Relaxed structures from a DFT study of these cases:
- C on O's site with added F near the interface of amorphous HfO2 on amorphous In2O3
- C on O's site near the interface of amorphous HfO2 on amorphous In2O3

They can include metastable forms and reference structures, such as a clean host or a free molecule. Learned potentials proposed many of the starting structures, and made any amorphous part.

A periodic cell (CHf40In52O157, charge +4), relaxed in r2SCAN:
250
Lattice="11 0 0 0 11 0 0 0 26.2338" pbc="T T T"
Hf 5.681 5.259 0.228
Hf 7.799 8.193 0.24
O 5.847 9.48 0.289
In 1.922 5.578 0.409
O 9.564 7.128 0.359
O 10.846 4.567 0.536
O 4.005 6.308 0.473
In 9.821 0.257 0.595
O 1.137 0.821 0.615
O 7.709 0.968 0.721
O 2.668 3.648 1.038
In 4.3 8.227 1.187
O 2.666 9.551 1.196
In 5.761 0.331 1.456
In 0.776 2.858 1.625
O 8.749 9.535 1.579
O 3.804 1.271 1.663
O 6.77 7.454 1.871
In 10.889 8.558 1.878
O 9.946 1.882 1.956
In 7.976 2.828 2.009
O 5.646 4.598 2.078
O 1.197 6.874 2.086
In 10.212 5.65 2.301
In 2.189 0.138 2.525
O 6.144 2.017 2.663
In 4.25 3.065 2.794
O 8.436 4.719 2.994
O 0.777 4.512 3.129
O 4.171 7.387 3.157
O 0.36 10.122 3.242
In 6.654 5.957 3.316
O 9.729 7.484 3.305
In 7.592 9.084 3.28
O 5.747 10.164 3.352
O 1.346 1.842 3.479
In 2.31 6.273 3.787
In 10.248 1.163 4.018
O 8.336 2.064 4.019
O 3.423 4.423 4.276
O 2.926 10.522 4.526
In 6.564 1 4.608
In 4.31 8.906 4.576
O 4.537 2.04 4.711
O 7.235 7.532 4.67
O 8.281 10.477 4.696
In 1.44 3.514 4.884
O 6.436 5.028 5.165
O 2.387 7.908 5.244
In 8.446 3.769 5.26
In 9.282 7.433 5.311
In 1.086 9.612 5.259
O 10.445 2.97 5.424
O 1.347 5.542 5.734
O 10.829 0.261 5.822
In 4.944 3.769 5.9
O 9.131 5.574 6.007
In 3.546 0.896 6.135
O 6.911 2.622 6.203
O 5.681 0.059 6.418
O 4.867 8.108 6.429
O 10.551 8.642 6.403
In 6.417 6.639 6.57
In 9.053 10.199 6.606
O 1.882 2.327 6.653
In 2.812 6.623 7.001
In 10.792 5.195 7.203
O 7.783 8.469 7.18
In 10.837 1.861 7.302
O 4.6 5.426 7.317
O 4.438 2.426 7.54
O 1.621 10.086 7.554
In 5.852 9.479 7.79
C 2.781 10.6 7.765
In 6.417 1.6 7.912
O 9.135 0.706 7.998
O 9.768 3.54 7.955
O 1.675 4.822 8.252
O 7.369 5.649 8.353
In 2.763 3.12 8.56
O 10.306 6.768 8.582
O 2.028 7.463 8.696
In 0.374 8.699 8.741
O 3.334 10.654 8.897
In 8.277 7.464 9.027
O 5.835 7.9 9.099
O 6.649 10.937 9.157
In 5.586 5.091 9.286
O 6.591 3.058 9.425
O 1.217 1.957 9.464
In 8.601 3.916 9.617
O 9.495 9.211 9.596
In 1.042 5.906 9.897
In 8.582 0.145 10.012
O 4.034 3.929 10.126
O 10.343 4.718 10.53
In 2.081 0.428 10.635
O 1.051 9.714 10.622
O 9.289 2.009 10.705
In 0.221 2.909 11.148
O 7.795 7.535 11.084
In 5.331 7.989 11.054
In 5.371 2.473 11.153
O 5.602 5.905 11.286
O 3.334 7.285 11.289
O 0.318 7.154 11.408
O 3.656 1.336 11.522
O 7.663 4.304 11.51
O 1.692 4.668 11.635
In 9.598 8.367 11.758
In 3.672 5.293 11.957
O 8.758 10.325 12.034
O 6.752 1.229 12.071
In 1.834 8.431 12.083
O 0.979 1.371 12.537
In 8.276 2.661 12.561
In 7.451 6.052 12.572
In 10.918 5.515 12.778
O 5.722 8.793 12.924
O 4.606 3.558 12.981
O 10.239 3.583 13.026
In 6.947 10.444 13.198
In 2.909 2.291 13.272
O 9.317 6.848 13.34
O 0.097 8.99 13.318
O 3.109 9.043 13.582
In 10.183 10.818 13.565
O 9.179 1.532 14.097
O 3.881 5.967 14.051
O 7.152 3.391 14.309
O 1.633 3.708 14.253
O 6.47 6.062 14.414
O 0.685 6.297 14.628
O 8.811 9.373 14.646
O 3.632 0.95 14.664
Hf 0.043 2.582 14.686
Hf 4.51 8 14.657
Hf 5.387 4.275 14.823
In 2.204 10.392 14.862
O 6.831 0.343 15.104
O 0.464 0.514 15.142
Hf 10.39 7.929 15.136
Hf 2.359 5.433 15.45
O 6.229 8.45 15.574
O 1.162 8.751 15.703
Hf 7.901 2.143 15.756
O 9.642 3.549 15.753
O 3.599 3.814 15.874
O 3.835 9.674 16.122
O 9.117 6.433 16.177
O 3.349 7.112 16.217
Hf 4.898 0.578 16.257
O 5.879 2.526 16.377
Hf 7.109 6.818 16.377
Hf 8.055 9.961 16.476
O 9.132 0.716 16.634
O 0.873 2.411 16.648
O 5.74 5.3 16.651
O 9.926 9.07 16.924
Hf 9.336 4.719 17.348
O 1.758 5.016 17.336
Hf 2.328 8.49 17.338
Hf 0.076 0.763 17.474
O 6.288 10.721 17.481
O 8.029 3.177 17.595
O 3.604 1.127 17.651
Hf 2.56 3.085 17.658
O 7.551 8.319 17.676
O 1.434 10.327 17.9
Hf 6.23 3.964 18.037
O 0.743 7.413 18.103
O 7.614 5.613 18.248
O 4.376 3.441 18.546
O 10.607 4.454 18.797
Hf 10.102 8.578 18.925
O 8.539 10.223 18.857
O 1.464 1.621 18.987
O 10.034 1.554 19.061
Hf 6.582 9.63 19.124
O 3.159 8.982 19.194
Hf 1.235 5.79 19.346
Hf 2.901 0.098 19.394
O 5.81 7.825 19.451
O 2.108 3.848 19.626
O 3.186 6.18 19.602
O 9.041 7.215 19.884
O 4.953 10.697 19.882
Hf 0.211 2.911 20.149
O 6.122 4.447 20.099
Hf 7.134 6.386 20.228
O 10.575 9.938 20.314
Hf 8.926 0.547 20.444
Hf 4.076 3.666 20.513
Hf 4.029 7.618 20.53
O 7.209 1.779 20.619
O 0.478 7.444 20.59
O 3.678 1.684 20.773
O 7.175 10.224 21.072
O 0.287 4.903 21.192
O 1.979 10.709 21.244
O 8.428 5.118 21.296
O 9.57 2.466 21.376
Hf 5.6 0.762 21.489
O 5.49 6.599 21.553
Hf 9.9 6.52 21.837
Hf 0.884 9.075 21.771
Hf 7.463 3.469 21.854
O 1.084 2.44 21.995
O 3.179 4.694 21.989
O 7.814 7.562 22.016
O 2.792 8.027 22.066
O 5.369 2.857 22.153
O 9.316 0.101 22.394
O 10.04 8.494 22.654
O 4.291 10.912 22.742
Hf 2.486 1.042 22.831
Hf 8.061 9.523 22.897
Hf 1.323 4.414 23.004
O 0.659 6.445 23.209
Hf 10.251 1.745 23.29
O 6.489 4.75 23.289
Hf 6.499 6.78 23.417
O 6.817 0.312 23.573
O 8.256 2.845 23.577
Hf 4.447 4.346 23.584
O 6.193 8.814 23.675
O 0.825 0.554 23.825
O 2.976 2.792 23.827
O 9.22 6.244 23.916
O 1.203 8.996 23.855
O 4.57 6.385 23.967
Hf 2.664 7.291 24.016
O 10.823 3.599 24.069
O 2.496 5.195 24.517
Hf 5.063 10.306 24.547
Hf 10.514 7.814 24.694
O 8.654 8.98 24.798
O 3.157 0.383 24.863
O 9.345 1.14 25.023
O 3.571 8.855 25.018
Hf 7.385 1.745 25.08
In 9.341 4.601 25.207
O 4.933 3.747 25.474
O 6.866 6.611 25.516
O 5.463 1.086 25.623
O 1.315 7.316 25.633
Hf 1.805 10.076 25.581
In 3.476 2.172 25.922
O 7.704 3.703 26.208
O 10.904 9.503 26.2

A periodic cell (CHf40In52O157, charge +4), relaxed in r2SCAN:
250
Lattice="11 0 0 0 11 0 0 0 26.2338" pbc="T T T"
O 10.946 9.518 0.017
Hf 5.515 5.436 0.184
Hf 7.787 8.209 0.216
O 9.575 7.169 0.251
O 5.889 9.49 0.275
O 0.013 4.593 0.515
In 9.879 0.241 0.625
O 1.164 0.879 0.575
In 1.827 5.717 0.61
O 3.9 6.473 0.553
O 7.791 0.901 0.762
O 2.795 3.712 1.025
O 2.815 9.699 1.127
In 4.354 8.331 1.347
In 5.805 0.374 1.413
In 0.852 2.915 1.444
O 3.871 1.31 1.634
O 8.759 9.398 1.686
O 10.012 1.964 1.914
O 6.715 7.428 1.851
In 10.764 8.36 1.87
In 8.044 2.817 2.008
O 5.64 4.658 2.005
O 1.5 7.245 2.126
In 2.203 0.191 2.441
O 6.211 2.059 2.677
In 4.297 3.117 2.719
O 8.421 4.651 3.017
O 1.16 4.769 3.007
O 0.278 10.231 3.109
In 6.709 5.866 3.307
O 4.272 7.546 3.322
In 7.478 9.02 3.294
O 5.724 10.196 3.266
O 1.482 1.977 3.355
In 10.275 5.332 3.611
O 10.016 7.452 3.682
In 2.461 6.446 3.793
In 10.418 1.37 3.92
O 8.389 1.91 4.135
O 3.618 4.516 4.304
O 2.763 10.571 4.519
In 6.52 0.909 4.565
O 4.505 2.031 4.647
O 7.144 7.434 4.639
O 10.539 3.394 4.83
In 1.674 3.605 4.767
In 4.308 9.065 4.755
In 0.899 9.553 5.004
O 8.043 10.232 4.958
O 6.575 4.857 5.237
O 2.338 8.034 5.307
In 8.449 3.556 5.502
In 9.089 7.603 5.571
O 1.422 5.578 5.701
O 9.333 5.555 5.713
O 10.829 0.469 5.764
In 4.967 3.692 5.877
In 3.416 0.902 6.015
O 5.305 10.699 6.092
O 6.839 2.359 6.264
O 4.758 7.881 6.507
O 10.521 8.865 6.479
O 1.912 2.412 6.568
In 6.34 6.465 6.58
In 9.098 10.502 6.684
In 2.821 6.718 7.027
In 10.828 5.126 7.127
O 7.725 8.076 7.163
O 4.606 5.264 7.412
In 0.157 1.739 7.513
O 4.34 2.295 7.48
O 9.648 3.263 7.502
In 5.93 9.333 7.632
O 2.806 10.614 7.715
In 6.176 1.434 7.977
O 1.733 4.948 8.208
O 7.537 10.862 8.24
O 10.36 0 8.374
O 7.422 5.401 8.387
O 10.255 6.732 8.413
In 2.833 3.265 8.542
O 1.886 7.659 8.631
In 0.219 8.872 8.641
C 3.418 10.798 8.813
O 4.705 10.745 8.919
In 8.228 7.276 9.103
O 6 7.935 9.154
O 1.292 2.069 9.413
In 8.58 3.731 9.413
In 5.643 4.947 9.377
O 6.527 2.837 9.45
O 9.407 8.934 9.745
In 0.923 6.009 9.812
O 10.409 4.501 9.997
In 8.917 10.982 9.985
O 4.032 3.859 10.172
In 2.138 0.429 10.532
O 9.317 1.941 10.562
O 0.931 9.792 10.619
In 0.239 2.96 11.119
In 5.387 7.918 11.091
O 3.329 7.302 11.223
O 7.753 7.386 11.19
In 5.296 2.405 11.266
O 7.698 4.23 11.347
O 5.575 5.825 11.313
O 0.283 7.086 11.449
O 1.631 4.714 11.558
O 3.571 1.336 11.659
In 9.541 8.268 11.86
O 6.744 1.131 12
In 3.618 5.319 11.966
In 1.803 8.466 11.992
O 8.785 10.294 12.026
In 8.267 2.584 12.439
O 0.88 1.464 12.591
In 7.521 5.858 12.607
O 10.181 3.65 12.904
In 0.065 5.519 12.945
O 5.677 8.826 12.919
O 4.552 3.585 12.996
In 6.984 10.395 13.224
In 2.845 2.34 13.35
O 0.089 8.958 13.319
O 9.354 6.759 13.405
O 3.051 9.072 13.523
In 10.223 10.818 13.532
O 9.184 1.542 14.023
O 3.888 6.03 14.044
O 7.123 3.318 14.179
O 1.548 3.832 14.201
O 6.563 5.945 14.427
Hf 0.008 2.598 14.628
O 8.804 9.389 14.632
O 3.6 0.984 14.69
O 0.722 6.35 14.746
Hf 4.455 8.068 14.65
Hf 5.404 4.242 14.826
In 2.196 10.411 14.843
O 6.837 0.351 15.091
O 0.457 0.537 15.12
Hf 10.397 7.959 15.182
Hf 2.408 5.473 15.507
O 6.214 8.412 15.505
Hf 7.903 2.161 15.697
O 9.611 3.587 15.678
O 1.168 8.801 15.721
O 3.568 3.796 15.819
O 3.85 9.697 16.076
O 9.126 6.459 16.2
O 3.358 7.154 16.241
Hf 4.897 0.599 16.253
O 5.879 2.566 16.309
Hf 7.099 6.818 16.362
Hf 8.061 9.993 16.483
O 9.141 0.751 16.589
O 0.871 2.447 16.586
O 5.708 5.31 16.648
O 9.921 9.087 16.924
Hf 9.337 4.729 17.33
O 1.806 5.032 17.365
Hf 2.322 8.522 17.369
Hf 0.087 0.8 17.452
O 8.021 3.19 17.54
O 6.29 10.748 17.468
O 7.504 8.343 17.637
O 3.62 1.136 17.652
Hf 2.554 3.087 17.667
O 1.436 10.356 17.903
Hf 6.236 3.987 18.037
O 0.755 7.432 18.098
O 7.617 5.62 18.232
O 4.38 3.455 18.523
O 10.623 4.468 18.767
O 8.547 10.237 18.822
O 1.475 1.658 18.947
Hf 10.121 8.598 18.938
O 10.05 1.575 19.033
Hf 6.584 9.646 19.12
O 3.169 9.008 19.209
Hf 2.919 0.119 19.417
Hf 1.249 5.808 19.366
O 5.819 7.844 19.473
O 2.123 3.864 19.631
O 3.193 6.218 19.605
O 9.036 7.242 19.854
O 4.969 10.714 19.884
O 6.117 4.476 20.081
Hf 0.223 2.936 20.151
Hf 7.138 6.407 20.24
O 10.58 9.963 20.311
Hf 8.944 0.564 20.428
Hf 4.087 3.67 20.51
O 7.219 1.786 20.575
O 0.476 7.47 20.584
Hf 4.043 7.631 20.564
O 3.674 1.693 20.768
O 7.205 10.232 21.046
O 0.307 4.928 21.173
O 1.979 10.727 21.241
O 9.588 2.481 21.341
O 8.448 5.13 21.269
Hf 5.634 0.767 21.509
O 5.496 6.62 21.597
Hf 7.483 3.468 21.826
Hf 9.9 6.536 21.846
Hf 0.895 9.091 21.781
O 1.095 2.465 21.999
O 3.206 4.714 21.976
O 7.831 7.579 21.988
O 5.385 2.855 22.123
O 2.79 8.01 22.089
O 9.333 0.127 22.376
O 10.041 8.525 22.642
O 4.292 10.909 22.724
Hf 2.507 1.068 22.834
Hf 8.065 9.558 22.89
Hf 1.328 4.449 23.031
O 6.523 4.742 23.236
O 0.617 6.454 23.222
Hf 10.259 1.778 23.289
Hf 6.6 6.756 23.437
O 6.81 0.296 23.513
O 8.238 2.731 23.491
Hf 4.475 4.368 23.569
O 6.225 8.789 23.689
O 0.853 0.579 23.83
O 3.011 2.819 23.821
O 1.208 9.02 23.848
O 9.152 6.291 23.899
O 10.773 3.659 24.034
O 4.67 6.362 24.117
Hf 2.69 7.296 24.064
O 2.526 5.227 24.497
Hf 5.093 10.309 24.529
Hf 10.512 7.876 24.683
O 8.66 9.059 24.807
O 3.202 0.427 24.858
O 9.402 1.116 25.026
O 3.585 8.899 24.958
Hf 7.477 1.773 25.099
In 9.459 4.777 25.368
O 5.008 3.799 25.459
O 6.922 6.583 25.54
O 5.543 1.108 25.601
O 1.313 7.351 25.618
Hf 1.837 10.108 25.556
In 3.567 2.221 25.894
O 7.905 3.587 26.173

A periodic cell (CHf40In52O157, charge +4), relaxed in r2SCAN:
250
Lattice="11 0 0 0 11 0 0 0 26.2338" pbc="T T T"
O 10.913 9.495 0.024
O 9.555 7.128 0.23
Hf 7.779 8.176 0.218
Hf 5.689 5.27 0.254
O 5.847 9.443 0.326
O 0 4.569 0.539
In 1.868 5.647 0.528
O 4.016 6.3 0.497
In 9.818 0.217 0.638
O 1.123 0.85 0.595
O 7.729 0.925 0.772
O 2.767 3.662 1.038
O 2.758 9.675 1.131
In 4.217 8.223 1.189
In 5.759 0.316 1.457
In 0.82 2.886 1.478
O 3.835 1.271 1.662
O 8.754 9.422 1.65
O 9.965 1.939 1.929
O 6.846 7.347 1.874
In 10.812 8.348 1.886
In 7.988 2.798 2.058
O 5.673 4.562 2.094
O 1.551 7.177 2.057
In 2.17 0.156 2.474
O 6.172 1.983 2.717
In 4.266 3.053 2.775
O 8.392 4.629 3.049
O 1.146 4.713 3.036
O 4.293 7.44 3.207
O 0.316 10.155 3.169
In 7.47 9.005 3.253
O 1.446 1.945 3.378
In 6.689 5.865 3.361
O 5.7 10.172 3.373
In 10.26 5.299 3.576
O 9.955 7.402 3.59
In 2.454 6.377 3.755
In 10.37 1.358 3.938
O 8.36 1.956 4.165
O 3.601 4.474 4.317
O 2.855 10.562 4.509
In 6.532 0.933 4.629
In 4.279 8.975 4.611
O 4.512 2.015 4.725
O 7.144 7.473 4.678
In 1.651 3.566 4.816
O 8.092 10.278 4.818
O 10.518 3.375 4.864
In 0.987 9.635 5.137
O 6.56 4.93 5.281
O 2.36 7.995 5.25
In 8.449 3.617 5.539
In 9.112 7.616 5.512
O 1.435 5.574 5.7
O 9.361 5.598 5.69
O 10.808 0.446 5.753
In 4.972 3.732 5.913
In 3.47 0.886 6.114
O 6.861 2.464 6.301
O 5.547 10.964 6.439
O 4.784 8.05 6.452
O 10.526 8.822 6.474
O 1.85 2.409 6.613
In 6.34 6.592 6.583
In 9.066 10.397 6.573
In 2.833 6.697 6.987
In 10.843 5.184 7.122
O 7.763 8.332 7.187
O 4.595 5.398 7.348
In 0.013 1.769 7.47
O 4.359 2.408 7.538
O 9.64 3.434 7.535
O 1.493 10.303 7.654
In 5.838 9.38 7.783
C 2.714 10.676 7.799
In 6.209 1.495 7.981
O 9.425 0.572 8.168
O 1.677 4.869 8.215
O 7.418 5.55 8.338
O 10.28 6.769 8.454
In 2.774 3.201 8.575
O 1.968 7.528 8.656
In 0.305 8.763 8.687
O 3.346 10.637 8.891
In 8.28 7.386 9.058
O 5.812 7.779 9.096
O 6.737 10.821 9.083
In 5.601 5.129 9.316
O 1.226 1.965 9.393
O 6.539 3.014 9.394
In 8.573 3.807 9.435
O 9.459 9.113 9.686
In 0.993 5.955 9.843
In 8.599 0.076 10.07
O 4.02 3.979 10.133
O 10.383 4.56 10.117
In 2.079 0.441 10.639
O 9.283 1.988 10.644
O 1.013 9.746 10.602
In 0.208 2.94 11.11
O 7.741 7.492 11.108
In 5.334 7.956 11.073
In 5.354 2.539 11.173
O 5.582 5.877 11.334
O 3.304 7.297 11.265
O 7.698 4.295 11.387
O 0.261 7.112 11.406
O 3.666 1.365 11.484
O 1.634 4.712 11.588
In 9.541 8.33 11.812
O 6.741 1.236 11.992
In 3.623 5.325 11.973
In 1.78 8.446 12.04
O 8.686 10.296 12.089
O 1.028 1.454 12.452
In 8.278 2.663 12.486
In 7.475 5.965 12.57
O 10.219 3.634 12.945
In 0.004 5.538 12.884
O 5.646 8.836 12.908
O 4.568 3.59 12.975
In 6.832 10.493 13.168
In 2.889 2.314 13.256
O 0.049 8.973 13.317
O 9.32 6.794 13.356
O 3.041 9.082 13.537
In 10.068 10.755 13.671
O 9.182 1.567 14.044
O 3.885 6.011 14.06
O 7.119 3.335 14.226
O 1.593 3.773 14.215
O 6.55 5.967 14.423
O 3.63 0.969 14.632
Hf 0.019 2.611 14.655
O 0.703 6.332 14.697
Hf 4.424 8.056 14.668
O 8.79 9.313 14.697
Hf 5.39 4.259 14.826
In 2.179 10.428 14.838
O 6.829 0.344 15.085
O 0.451 0.554 15.074
Hf 10.382 7.933 15.198
Hf 2.38 5.446 15.489
O 6.17 8.412 15.526
Hf 7.889 2.16 15.719
O 9.617 3.579 15.712
O 1.14 8.81 15.711
O 3.575 3.807 15.852
O 3.812 9.702 16.087
O 9.115 6.45 16.198
O 3.314 7.148 16.234
Hf 4.874 0.605 16.254
O 5.864 2.552 16.33
Hf 7.083 6.82 16.357
Hf 8.04 9.979 16.504
O 9.134 0.735 16.588
O 0.859 2.423 16.611
O 5.701 5.311 16.649
O 9.914 9.09 16.955
Hf 9.316 4.729 17.346
O 1.758 5.022 17.349
Hf 2.292 8.525 17.361
Hf 0.058 0.798 17.486
O 6.264 10.748 17.467
O 3.581 1.135 17.639
O 8.003 3.186 17.558
O 7.492 8.339 17.644
Hf 2.535 3.093 17.676
O 1.404 10.355 17.917
Hf 6.212 3.981 18.04
O 0.728 7.426 18.089
O 7.596 5.621 18.233
O 4.36 3.443 18.538
O 10.595 4.467 18.783
O 8.515 10.246 18.839
O 1.45 1.657 18.973
Hf 10.103 8.6 18.955
O 10.018 1.579 19.054
Hf 6.556 9.658 19.131
O 3.15 9.018 19.192
Hf 2.89 0.125 19.421
Hf 1.218 5.81 19.362
O 5.795 7.856 19.455
O 2.097 3.871 19.633
O 3.161 6.223 19.586
O 9.007 7.248 19.868
O 4.942 10.727 19.89
O 6.096 4.471 20.082
Hf 0.195 2.939 20.169
Hf 7.116 6.41 20.231
O 10.55 9.977 20.324
Hf 8.911 0.571 20.455
Hf 4.065 3.674 20.523
Hf 4.014 7.64 20.538
O 7.189 1.796 20.603
O 0.447 7.479 20.57
O 3.65 1.698 20.779
O 7.169 10.242 21.066
O 0.273 4.929 21.181
O 1.951 10.737 21.246
O 8.413 5.137 21.279
O 9.556 2.486 21.365
Hf 5.597 0.778 21.521
O 5.47 6.62 21.546
Hf 0.867 9.097 21.779
Hf 7.444 3.483 21.85
Hf 9.872 6.537 21.855
O 1.064 2.472 22.013
O 3.163 4.707 21.982
O 7.793 7.581 22.008
O 5.349 2.867 22.139
O 2.766 8.046 22.057
O 9.296 0.134 22.403
O 10.016 8.525 22.642
O 4.266 10.913 22.743
Hf 2.466 1.068 22.85
Hf 8.042 9.556 22.909
Hf 1.293 4.443 23.035
O 0.644 6.477 23.19
Hf 10.214 1.794 23.319
O 6.471 4.763 23.254
Hf 6.497 6.782 23.413
O 8.193 2.756 23.525
O 6.78 0.315 23.558
Hf 4.424 4.378 23.589
O 6.19 8.814 23.696
O 2.975 2.814 23.836
O 1.19 9.039 23.845
O 0.807 0.597 23.85
O 9.198 6.279 23.901
O 4.563 6.409 23.966
Hf 2.644 7.3 24.022
O 10.739 3.674 24.052
O 2.49 5.216 24.517
Hf 5.054 10.311 24.547
Hf 10.497 7.867 24.684
O 8.646 9.055 24.812
O 3.16 0.414 24.862
O 3.558 8.869 25.002
O 9.348 1.154 25.063
Hf 7.409 1.782 25.118
In 9.434 4.8 25.416
O 4.998 3.757 25.455
O 6.866 6.594 25.504
O 5.492 1.077 25.641
O 1.3 7.336 25.611
Hf 1.787 10.11 25.571
In 3.533 2.195 25.916
O 7.773 3.69 26.221

A periodic cell (CHf40In52O157), relaxed in r2SCAN:
250
Lattice="11 0 0 0 11 0 0 0 26.2338" pbc="T T T"
O 10.894 9.483 0.032
O 9.529 7.114 0.223
Hf 7.745 8.121 0.202
Hf 5.645 5.444 0.342
O 5.842 9.452 0.264
O 0.005 4.572 0.434
In 1.831 5.693 0.545
O 3.943 6.413 0.504
In 9.838 0.244 0.605
O 1.075 0.816 0.592
O 7.733 0.901 0.739
O 2.729 3.677 1.003
O 2.789 9.652 1.107
In 5.744 0.334 1.4
In 4.315 8.268 1.363
In 0.781 2.912 1.457
O 3.795 1.264 1.59
O 6.597 7.123 1.626
O 8.711 9.372 1.618
O 9.93 1.969 1.897
In 10.772 8.37 1.942
In 7.948 2.836 2.058
O 5.577 4.593 2.13
O 1.521 7.222 2.081
In 2.147 0.127 2.463
O 6.112 2.008 2.654
In 4.191 3.051 2.715
O 1.019 4.735 2.926
O 8.22 4.651 3.16
O 5.724 10.148 3.22
O 0.247 10.178 3.215
O 1.403 1.937 3.325
O 4.324 7.434 3.333
In 7.592 9.16 3.31
In 6.447 5.964 3.469
In 10.154 5.334 3.604
O 9.848 7.429 3.612
In 2.397 6.406 3.776
In 10.325 1.348 3.924
O 8.29 1.912 4.073
O 3.492 4.494 4.202
O 2.86 10.493 4.383
O 7.057 7.63 4.522
In 6.401 0.905 4.561
O 4.37 1.996 4.645
In 1.553 3.594 4.714
O 10.416 3.389 4.751
In 4.371 8.989 4.796
O 8.014 10.373 4.94
In 0.991 9.645 5.238
O 2.342 7.981 5.257
In 8.301 3.611 5.408
O 6.413 5.034 5.425
O 1.248 5.587 5.575
In 8.904 7.564 5.593
O 9.241 5.538 5.667
O 10.78 0.533 5.791
In 4.827 3.707 5.816
In 3.277 0.835 6.075
O 5.239 10.697 6.13
O 6.727 2.403 6.174
O 10.358 8.839 6.435
O 1.837 2.508 6.488
O 4.669 7.923 6.633
In 9.07 10.533 6.688
In 2.656 6.689 6.983
In 10.729 5.057 7.053
In 6.032 6.328 7.162
O 7.598 7.88 7.208
O 4.194 5.181 7.25
O 4.254 2.328 7.437
O 9.577 3.204 7.417
C 1.915 10.497 7.373
In 0.183 1.794 7.566
In 6.047 1.341 7.812
In 5.805 9.309 7.859
O 1.565 4.962 8.128
O 7.474 10.77 8.094
O 10.204 0.134 8.413
O 10.142 6.529 8.415
In 2.969 3.543 8.523
O 7.287 5.154 8.613
O 1.781 7.614 8.61
In 0.35 9.127 8.591
O 4.724 10.904 8.93
In 8.266 7.165 9.116
O 5.947 7.62 9.119
O 1.487 2.095 9.333
In 8.67 3.514 9.354
In 2.618 0.234 9.522
O 6.616 2.379 9.558
O 9.538 8.88 9.703
In 0.792 5.986 9.778
O 10.485 4.292 9.937
In 8.666 10.823 10.007
O 4.014 4.136 10.194
In 6.003 4.469 10.166
O 1.322 9.907 10.448
O 9.302 1.812 10.625
In 5.584 0.79 10.766
O 6.656 9.98 10.842
In 0.345 2.833 11.11
O 3.598 1.028 11.236
O 7.909 7.299 11.207
In 5.645 7.978 11.163
O 7.811 4.261 11.29
O 3.541 7.403 11.275
O 1.65 4.739 11.535
O 0.43 7.135 11.466
O 5.713 5.87 11.736
In 9.675 8.271 11.828
In 1.969 8.584 11.892
In 3.635 5.396 11.977
O 8.993 10.291 12.078
In 8.25 2.583 12.42
O 6.658 1.222 12.458
O 1.044 1.679 12.782
In 7.65 5.852 12.755
In 3.115 2.135 12.926
O 10.198 3.681 12.853
In 0.205 5.51 12.985
O 4.403 3.688 13.129
O 5.806 8.65 13.185
In 7.094 10.279 13.157
O 0.184 9.021 13.323
O 9.475 6.787 13.435
O 3.112 9.067 13.565
In 10.223 10.828 13.65
O 9.239 1.607 14.021
O 7.175 3.502 14.161
O 3.975 6.091 14.181
O 1.494 4.079 14.281
O 3.67 1.001 14.571
Hf 0.138 2.674 14.568
O 6.692 6.033 14.594
Hf 4.516 8.108 14.733
O 8.774 9.387 14.65
Hf 5.366 4.334 14.81
O 0.785 6.509 14.765
In 2.231 10.455 14.797
O 6.873 0.367 15.126
O 0.496 0.571 15.158
Hf 10.448 8.009 15.164
Hf 2.417 5.538 15.54
Hf 7.921 2.236 15.615
O 9.666 3.644 15.647
O 1.185 8.889 15.736
O 6.204 8.464 15.824
O 3.566 3.873 15.932
O 3.85 9.779 16.083
Hf 4.911 0.641 16.191
O 5.882 2.626 16.257
O 9.204 6.543 16.273
O 3.341 7.223 16.347
Hf 7.129 6.846 16.46
Hf 8.045 10.084 16.488
O 9.123 0.834 16.573
O 0.89 2.478 16.595
O 5.674 5.373 16.719
O 10.01 9.356 16.889
Hf 9.385 4.744 17.283
Hf 0.081 0.81 17.407
O 1.731 5.09 17.386
Hf 2.264 8.566 17.386
O 8.025 3.243 17.479
O 6.237 10.748 17.48
O 3.638 1.19 17.619
Hf 2.556 3.154 17.651
O 7.813 8.386 17.77
O 1.485 10.447 17.901
Hf 6.226 4 18.009
O 0.652 7.514 18.121
O 7.637 5.627 18.247
O 4.387 3.454 18.561
O 10.598 4.475 18.789
Hf 9.91 8.64 18.81
O 8.474 10.402 18.81
O 10.063 1.591 19.038
O 1.483 1.709 18.956
Hf 6.562 9.697 19.128
O 3.163 9.079 19.2
Hf 2.912 0.185 19.377
Hf 1.199 5.854 19.366
O 5.825 7.861 19.36
O 2.121 3.921 19.646
O 3.138 6.298 19.569
O 9.057 7.203 19.894
O 4.957 10.745 19.913
Hf 0.228 2.956 20.139
O 6.124 4.479 20.086
Hf 7.141 6.416 20.203
O 10.489 9.918 20.248
Hf 8.937 0.612 20.428
Hf 4.082 3.684 20.53
Hf 4.021 7.698 20.501
O 7.199 1.809 20.593
O 0.506 7.437 20.644
O 3.657 1.72 20.789
O 7.186 10.252 21.059
O 0.276 4.927 21.191
O 1.918 10.774 21.212
O 9.574 2.503 21.346
O 8.422 5.146 21.281
Hf 5.62 0.789 21.541
O 5.478 6.67 21.489
Hf 0.846 9.114 21.725
Hf 7.444 3.502 21.829
Hf 9.898 6.54 21.832
O 1.083 2.486 22
O 3.189 4.73 21.99
O 7.801 7.605 21.986
O 2.784 8.088 22.037
O 5.367 2.86 22.154
O 9.327 0.136 22.376
O 10.018 8.533 22.633
O 4.256 10.934 22.734
Hf 2.464 1.072 22.83
Hf 8.056 9.566 22.883
Hf 1.314 4.455 23.027
O 6.453 4.795 23.189
O 0.665 6.474 23.207
Hf 10.227 1.807 23.288
Hf 6.474 6.816 23.359
O 6.787 0.336 23.519
O 8.201 2.791 23.516
Hf 4.439 4.404 23.621
O 6.171 8.847 23.633
O 0.806 0.617 23.832
O 2.995 2.825 23.823
O 1.163 9.053 23.817
O 9.23 6.281 23.877
O 4.549 6.448 23.926
O 10.75 3.674 24.018
Hf 2.631 7.318 23.992
O 2.5 5.231 24.519
Hf 5.038 10.31 24.534
Hf 10.488 7.87 24.675
O 8.607 9.022 24.794
O 3.141 0.429 24.87
O 3.541 8.91 24.912
O 9.352 1.141 25.019
Hf 7.426 1.795 25.105
In 9.416 4.791 25.361
O 6.888 6.566 25.387
O 5.005 3.868 25.503
O 5.493 1.12 25.59
O 1.303 7.384 25.605
Hf 1.796 10.08 25.566
In 3.552 2.238 25.884
O 7.828 3.645 26.214
